Relaxed point defects in BaSn2O3 (C2/c)

Each is one defect in a periodic cell, named by the atoms that it adds and removes. Nearby atoms may have rearranged, and its site needn't be the most stable one. Unless it was free, the lattice is the bulk crystal's, which may come from another functional.

One interstitial H atom (Ba8HO24Sn16, charge +1), loosely relaxed in r2SCAN:
49
Lattice="-3.0174 5.4099 8.1308 3.0174 5.4099 -8.1308 -11.3804 0 -0.0793" pbc="T T T"
Ba -8.398 5.535 -6.172
Ba -2.711 5.594 -6.132
O 0.171 6.778 -6.057
O -9.191 3.825 -4.275
O -3.547 3.889 -4.301
Sn -5.643 7.35 -4.199
Sn -5.586 3.483 -4.104
Sn 0.064 7.322 -4.074
Sn 0.106 3.514 -4.031
O -7.703 6.993 -4.012
O -1.983 6.927 -3.883
O -5.675 4.052 -2.123
Ba -2.855 5.245 -2.055
Ba -8.445 5.302 -2.119
O 0.035 4.052 -2.046
O -2.819 9.467 -2.044
O -6.458 1.524 -0.252
O -9.268 6.942 -0.22
O -3.624 6.96 -0.206
Sn -11.305 7.277 -0.191
O -0.739 1.593 -0.121
Sn -5.72 3.479 -0.144
Sn -8.567 8.939 -0.126
Sn -2.876 8.914 -0.056
Sn -8.509 1.891 -0.035
Sn -0.047 3.563 -0.046
Sn -5.667 7.346 0.012
Sn -2.803 1.92 0.088
O -7.77 3.848 0.062
O -10.654 9.222 0.058
O -2.104 3.902 0.186
O -4.92 9.291 0.166
O -8.581 1.363 1.955
Ba -8.356 5.534 1.962
Ba -3.095 5.531 2.031
H -11.412 5.696 1.98
O -11.407 6.686 1.978
O -5.722 6.758 2.012
O -9.382 3.914 3.799
O -3.714 3.861 3.933
Sn -11.434 3.546 4.021
Sn -5.795 7.361 4.004
Sn -5.759 3.465 4.116
Sn -11.538 7.3 4.134
O -7.833 6.949 4.204
O -2.189 6.933 4.215
O -11.529 4.051 6.014
Ba -8.634 5.242 6.047
Ba -3.04 5.303 6.113

One interstitial H atom (Ba8HO24Sn16, charge -1), relaxed in r2SCAN:
49
Lattice="-3.0174 5.4099 8.1308 3.0174 5.4099 -8.1308 -11.3804 0 -0.0793" pbc="T T T"
Ba -8.393 5.609 -6.174
Ba -2.718 5.539 -6.123
O -9.333 4.025 -4.346
O -3.498 3.851 -4.239
Sn -5.589 7.168 -4.193
Sn 0.115 7.304 -4.151
Sn 0.079 3.523 -4.022
Sn -5.599 3.596 -4.016
O -7.606 6.847 -3.933
O -1.962 6.966 -3.942
Ba -8.532 5.265 -2.101
Ba -2.791 5.296 -2.059
O -2.798 9.438 -2.069
O -5.542 4.082 -2.005
O -0.004 4.089 -2.025
O -8.434 9.35 -2.047
O -6.443 1.547 -0.213
O -0.771 1.563 -0.203
O -9.328 6.926 -0.19
O -3.595 6.964 -0.158
Sn -8.497 1.917 -0.054
Sn -0.044 3.522 -0.052
Sn -8.546 8.87 -0.069
Sn -2.891 8.948 -0.078
Sn -2.831 1.92 0.01
Sn -5.707 3.513 -0.042
Sn -5.658 7.294 0.02
Sn -11.369 7.365 -0.025
O -7.769 3.878 0.125
O -10.591 9.308 0.089
O -4.954 9.281 0.103
O -2.093 3.888 0.176
O -8.612 1.318 1.901
O -2.922 1.353 1.982
Ba -8.653 5.513 2.02
O -5.74 6.776 2.004
O -11.469 6.9 1.96
Ba -2.815 5.606 2.06
O -9.288 3.729 3.864
O -3.637 3.881 3.894
Sn -11.39 3.489 4.046
Sn -5.857 7.284 4.003
Sn -11.416 7.443 3.969
Sn -5.707 3.521 4.06
H -11.117 5.486 4.077
O -7.935 6.987 4.158
O -2.086 7.006 4.287
Ba -8.739 5.257 6.015
Ba -2.927 5.276 6.088

One interstitial H atom (Ba8HO24Sn16, atomic moments summing to 0.5 μB), loosely relaxed in r2SCAN:
49
Lattice="-3.0174 5.4099 8.1308 3.0174 5.4099 -8.1308 -11.3804 0 -0.0793" pbc="T T T"
Ba -8.42 5.516 -6.157
Ba -2.733 5.584 -6.117
O -3.522 3.862 -4.282
O -9.176 3.808 -4.25
Sn -5.65 7.297 -4.226
Sn -5.588 3.549 -4.051
Sn 0.07 7.255 -4.103
Sn 0.107 3.575 -3.999
O -7.723 7.007 -4.042
O -2.008 6.948 -3.9
Ba -2.827 5.243 -2.065
Ba -8.41 5.3 -2.138
O -8.452 9.457 -2.079
O 0.061 4.047 -1.983
O -5.575 4.073 -2.042
O -2.793 9.462 -1.998
O -6.463 1.515 -0.261
O -9.276 6.93 -0.237
O -3.628 6.948 -0.2
Sn -11.308 7.289 -0.235
O -0.745 1.582 -0.11
Sn -8.512 1.906 -0.073
Sn -5.704 3.461 -0.093
Sn -8.562 8.923 -0.108
Sn -0.035 3.547 -0.003
Sn -5.672 7.35 -0.015
Sn -2.873 8.899 -0.028
O -10.649 9.229 0.039
Sn -2.809 1.942 0.056
O -7.754 3.857 0.06
O -2.089 3.916 0.211
O -4.917 9.292 0.167
O -8.609 1.364 1.899
O -11.435 6.722 1.915
O -2.914 1.363 2.015
Ba -8.375 5.531 1.977
H -11.433 5.733 1.955
O -5.762 6.755 1.966
Ba -3.117 5.532 2.064
O -9.374 3.883 3.799
Sn -11.452 3.592 4.026
O -3.69 3.83 3.954
Sn -5.804 7.308 3.99
Sn -5.754 3.51 4.134
Sn -11.529 7.251 4.118
O -7.87 6.979 4.191
O -2.207 6.965 4.209
Ba -8.628 5.235 6.024
Ba -3.041 5.315 6.09
